Relaxed structures: V(110) on ZrO2(101) (tetragonal zirconia structure)

The metal film is strained to fit the substrate, and the learned potential PET-MAD placed it. DFT then relaxed the substrate's upper half and the film's two nearest planes, with the rest of the film rigid.

The substrate's slab alone (36 O and 18 Zr atoms), relaxed in r2SCAN+rVV10:
54
Lattice="-6.3211 3.5935 0 -6.3211 -7.187 0 0 0 26.8405" pbc="T T F"
O -7.342 -5.202 5.5
O -7.342 -1.609 5.5
O -7.342 1.985 5.5
O -10.836 -3.549 5.751
O -4.515 -3.549 5.751
O -4.515 0.044 5.751
Zr -5.489 -5.314 6.36
Zr -5.489 -1.721 6.36
Zr -5.489 1.873 6.36
Zr -8.568 -3.667 6.455
Zr -8.568 -0.074 6.455
Zr -2.247 -0.074 6.455
O -9.403 -5.397 7.049
O -9.403 -1.803 7.049
O -3.082 -1.803 7.049
O -6.687 -3.484 7.276
O -6.687 0.109 7.276
O -0.366 0.109 7.276
O -5.256 -5.293 8.438
O -5.256 -1.699 8.438
O -5.256 1.894 8.438
O -8.82 -3.593 8.737
O -8.82 0 8.737
O -2.499 0 8.737
Zr -6.514 -3.594 9.327
Zr -9.674 -1.797 9.327
Zr -3.353 -1.797 9.327
Zr -6.514 0 9.327
Zr -0.193 0 9.327
Zr -3.353 1.797 9.327
O -7.405 -5.387 9.935
O -7.405 -1.793 9.935
O -7.405 1.8 9.935
O -10.94 -3.496 10.213
O -4.619 -3.496 10.213
O -4.619 0.098 10.213
O -9.519 -5.284 11.379
O -9.519 -1.69 11.379
O -3.198 -1.69 11.379
O -6.782 -3.594 11.605
O -6.782 -0.001 11.605
O -0.461 -0.001 11.605
Zr -7.636 -5.45 12.194
Zr -7.636 -1.856 12.194
Zr -7.636 1.737 12.194
Zr -10.716 -3.528 12.296
Zr -4.395 -3.528 12.296
Zr -4.395 0.065 12.296
O -5.363 -5.35 12.909
O -5.363 -1.756 12.909
O -5.363 1.837 12.909
O -8.853 -3.426 13.143
O -8.853 0.167 13.143
O -2.532 0.167 13.143

The strained film alone (44 V atoms), relaxed in r2SCAN+rVV10:
44
Lattice="-6.3211 3.5935 0 -6.3211 -7.187 0 0 0 26.8405" pbc="T T F"
V -9.741 -5.201 15.509
V -6.868 -4.874 15.509
V -11.465 -3.24 15.509
V -8.592 -2.914 15.509
V -5.719 -2.587 15.509
V -2.845 -2.261 15.509
V -10.316 -0.954 15.509
V -7.442 -0.627 15.509
V -4.569 -0.3 15.509
V -1.696 0.026 15.509
V -6.293 1.66 15.509
V -6.581 -6.997 17.503
V -8.305 -5.037 17.503
V -5.431 -4.71 17.503
V -10.029 -3.077 17.503
V -7.155 -2.75 17.503
V -4.282 -2.424 17.503
V -8.879 -0.79 17.503
V -6.006 -0.463 17.503
V -3.133 -0.137 17.503
V -7.73 1.497 17.503
V -4.857 1.823 17.503
V -9.741 -5.2 19.597
V -6.868 -4.873 19.597
V -11.465 -3.24 19.597
V -8.592 -2.913 19.597
V -5.718 -2.586 19.597
V -2.845 -2.26 19.597
V -10.316 -0.953 19.597
V -7.442 -0.626 19.597
V -4.569 -0.3 19.597
V -1.696 0.027 19.597
V -6.293 1.66 19.597
V -6.58 -6.997 21.701
V -8.304 -5.036 21.701
V -5.431 -4.71 21.701
V -10.028 -3.076 21.701
V -7.155 -2.75 21.701
V -4.282 -2.423 21.701
V -8.879 -0.79 21.701
V -6.006 -0.463 21.701
V -3.132 -0.136 21.701
V -7.73 1.497 21.701
V -4.856 1.824 21.701
